Relaxed structures from a DFT study of Al on Ru's site in Ru (P63/mmc)

They can include metastable forms and reference structures, such as a clean host or a free molecule. Learned potentials proposed many of the starting structures, and made any amorphous part.

A periodic cell (AlRu215), relaxed in r2SCAN:
216
Lattice="12.1703 -7.0265 0 0 -14.0531 0 0 0 -17.0541" pbc="T T T"
Ru 8.114 -17.176 -15.988
Ru 10.802 -17.166 -15.988
Ru 4.054 -14.832 -15.988
Ru 6.76 -14.834 -15.988
Ru 9.472 -14.843 -15.988
Al 0 -12.492 -15.988
Ru 2.721 -12.482 -15.988
Ru 5.398 -12.493 -15.988
Ru 8.114 -12.492 -15.988
Ru 10.818 -12.492 -15.988
Ru 1.369 -10.14 -15.988
Ru 4.056 -10.15 -15.988
Ru 6.762 -10.149 -15.988
Ru 9.471 -10.139 -15.988
Ru 0 -7.81 -15.988
Ru 2.698 -7.817 -15.988
Ru 5.41 -7.807 -15.988
Ru 8.116 -7.806 -15.988
Ru 10.818 -7.826 -15.988
Ru 1.352 -5.466 -15.988
Ru 4.057 -5.465 -15.988
Ru 6.773 -5.466 -15.988
Ru 9.449 -5.456 -15.988
Ru 0 -3.122 -15.988
Ru 2.7 -3.112 -15.988
Ru 5.409 -3.122 -15.988
Ru 1.352 -0.8 -15.988
Ru 9.468 -17.958 -13.857
Ru 5.408 -15.614 -13.857
Ru 8.113 -15.615 -13.855
Ru 10.817 -15.614 -13.854
Ru 4.058 -13.272 -13.854
Ru 6.763 -13.272 -13.858
Ru 9.464 -13.272 -13.858
Ru 2.702 -10.931 -13.857
Ru 5.409 -10.93 -13.855
Ru 8.114 -10.932 -13.858
Ru 10.818 -10.93 -13.855
Ru 1.353 -8.587 -13.854
Ru 4.057 -8.588 -13.855
Ru 6.762 -8.587 -13.857
Ru 9.466 -8.589 -13.854
Ru 0 -6.247 -13.857
Ru 2.706 -6.245 -13.858
Ru 5.408 -6.245 -13.858
Ru 8.112 -6.246 -13.854
Ru 1.352 -3.904 -13.855
Ru 4.057 -3.905 -13.858
Ru 6.761 -3.903 -13.855
Ru 0 -1.559 -13.857
Ru 2.705 -1.563 -13.854
Ru 1.353 -13.273 -13.827
Ru 0 -10.929 -13.827
Ru 10.817 -6.246 -13.827
Ru 8.115 -17.177 -11.727
Ru 10.814 -17.173 -11.717
Ru 4.057 -14.834 -11.725
Ru 6.76 -14.834 -11.725
Ru 9.465 -14.833 -11.724
Ru 0 -12.492 -11.736
Ru 2.709 -12.49 -11.717
Ru 5.41 -12.492 -11.724
Ru 8.114 -12.492 -11.726
Ru 10.819 -12.492 -11.725
Ru 4.056 -10.15 -11.727
Ru 9.465 -10.151 -11.724
Ru 1.356 -10.146 -11.717
Ru 6.762 -10.148 -11.725
Ru 0 -7.807 -11.725
Ru 2.705 -7.806 -11.724
Ru 5.41 -7.808 -11.725
Ru 8.114 -7.807 -11.725
Ru 10.817 -7.813 -11.717
Ru 1.352 -5.466 -11.725
Ru 4.057 -5.465 -11.726
Ru 6.76 -5.465 -11.724
Ru 9.461 -5.463 -11.717
Ru 0 -3.121 -11.727
Ru 2.705 -3.124 -11.724
Ru 5.409 -3.122 -11.725
Ru 1.353 -0.786 -11.717
Ru 9.467 -17.957 -9.598
Ru 5.409 -15.615 -9.592
Ru 8.114 -15.615 -9.593
Ru 10.817 -15.613 -9.59
Ru 1.352 -13.272 -9.594
Ru 4.059 -13.272 -9.59
Ru 6.762 -13.273 -9.592
Ru 9.467 -13.271 -9.592
Ru 0 -10.93 -9.594
Ru 2.703 -10.931 -9.598
Ru 5.409 -10.93 -9.593
Ru 8.112 -10.93 -9.592
Ru 10.818 -10.93 -9.593
Ru 1.354 -8.586 -9.59
Ru 4.057 -8.588 -9.593
Ru 6.761 -8.588 -9.592
Ru 9.465 -8.59 -9.59
Ru 0 -6.246 -9.592
Ru 2.704 -6.245 -9.592
Ru 5.409 -6.247 -9.592
Ru 8.111 -6.245 -9.59
Ru 10.818 -6.246 -9.594
Ru 1.352 -3.903 -9.593
Ru 4.058 -3.904 -9.592
Ru 6.762 -3.904 -9.593
Ru 0 -1.56 -9.598
Ru 2.705 -1.564 -9.59
Ru 8.115 -17.177 -7.461
Ru 10.818 -17.177 -7.461
Ru 4.058 -14.834 -7.461
Ru 6.761 -14.835 -7.461
Ru 9.466 -14.834 -7.461
Ru 0 -12.492 -7.461
Ru 2.704 -12.491 -7.461
Ru 5.409 -12.492 -7.461
Ru 8.114 -12.492 -7.461
Ru 10.819 -12.491 -7.461
Ru 1.353 -10.15 -7.461
Ru 4.055 -10.151 -7.461
Ru 6.761 -10.149 -7.461
Ru 9.466 -10.15 -7.461
Ru 0 -7.806 -7.461
Ru 2.705 -7.807 -7.461
Ru 5.409 -7.808 -7.461
Ru 8.113 -7.808 -7.461
Ru 10.819 -7.807 -7.461
Ru 1.352 -5.465 -7.461
Ru 4.057 -5.465 -7.461
Ru 6.761 -5.465 -7.461
Ru 9.466 -5.464 -7.461
Ru 0 -3.121 -7.461
Ru 2.705 -3.123 -7.461
Ru 5.41 -3.122 -7.461
Ru 1.352 -0.781 -7.461
Ru 9.467 -17.957 -5.324
Ru 5.409 -15.615 -5.33
Ru 8.114 -15.615 -5.329
Ru 10.817 -15.613 -5.332
Ru 1.352 -13.272 -5.328
Ru 4.059 -13.272 -5.332
Ru 6.762 -13.273 -5.33
Ru 9.467 -13.271 -5.33
Ru 0 -10.93 -5.328
Ru 2.703 -10.931 -5.324
Ru 5.409 -10.93 -5.329
Ru 8.112 -10.93 -5.33
Ru 10.818 -10.93 -5.329
Ru 1.354 -8.586 -5.332
Ru 4.057 -8.588 -5.329
Ru 6.761 -8.588 -5.33
Ru 9.465 -8.59 -5.332
Ru 0 -6.246 -5.33
Ru 2.704 -6.245 -5.33
Ru 5.409 -6.247 -5.33
Ru 8.111 -6.245 -5.332
Ru 10.818 -6.246 -5.328
Ru 1.352 -3.903 -5.329
Ru 4.058 -3.904 -5.33
Ru 6.762 -3.904 -5.329
Ru 0 -1.56 -5.324
Ru 2.705 -1.564 -5.332
Ru 8.115 -17.177 -3.196
Ru 10.814 -17.173 -3.206
Ru 4.057 -14.834 -3.197
Ru 6.76 -14.834 -3.197
Ru 9.465 -14.833 -3.199
Ru 0 -12.492 -3.187
Ru 2.709 -12.49 -3.206
Ru 5.41 -12.492 -3.199
Ru 8.114 -12.492 -3.197
Ru 10.819 -12.492 -3.197
Ru 4.056 -10.15 -3.196
Ru 9.465 -10.151 -3.199
Ru 1.356 -10.146 -3.206
Ru 6.762 -10.148 -3.197
Ru 0 -7.807 -3.197
Ru 2.705 -7.806 -3.199
Ru 5.41 -7.808 -3.197
Ru 8.114 -7.807 -3.197
Ru 10.817 -7.813 -3.206
Ru 1.352 -5.466 -3.197
Ru 4.057 -5.465 -3.197
Ru 6.76 -5.465 -3.199
Ru 9.461 -5.463 -3.206
Ru 0 -3.121 -3.196
Ru 2.705 -3.124 -3.199
Ru 5.409 -3.122 -3.197
Ru 1.353 -0.786 -3.206
Ru 9.468 -17.958 -1.065
Ru 5.408 -15.614 -1.066
Ru 8.113 -15.615 -1.067
Ru 10.817 -15.614 -1.069
Ru 1.353 -13.273 -1.096
Ru 4.058 -13.272 -1.069
Ru 6.763 -13.272 -1.065
Ru 9.464 -13.272 -1.065
Ru 0 -10.929 -1.096
Ru 2.702 -10.931 -1.065
Ru 5.409 -10.93 -1.067
Ru 8.114 -10.932 -1.065
Ru 10.818 -10.93 -1.067
Ru 1.353 -8.587 -1.069
Ru 4.057 -8.588 -1.067
Ru 6.762 -8.587 -1.066
Ru 9.466 -8.589 -1.069
Ru 0 -6.247 -1.066
Ru 2.706 -6.245 -1.065
Ru 5.408 -6.245 -1.065
Ru 8.112 -6.246 -1.069
Ru 10.817 -6.246 -1.096
Ru 1.352 -3.904 -1.067
Ru 4.057 -3.905 -1.065
Ru 6.761 -3.903 -1.067
Ru 0 -1.559 -1.065
Ru 2.705 -1.563 -1.069
